Relaxed crystal structures

Ca3Re4Ge4 (I-43m), relaxed in r2SCAN:
{"group": "I-43m", "cell": {"a": 7.735}, "sites": [["Ca", "6b", 0, 0.5, 0.5], ["Re", "8c", 0.1199, 0.1199, 0.1199], ["Ge", "8c", 0.3027, 0.3027, 0.3027]]}

Ca3Re4Ge4 (I-43m), relaxed in PBEsol:
{"group": "I-43m", "cell": {"a": 7.696}, "sites": [["Ca", "6b", 0, 0.5, 0.5], ["Re", "8c", 0.1197, 0.1197, 0.1197], ["Ge", "8c", 0.3019, 0.3019, 0.3019]]}
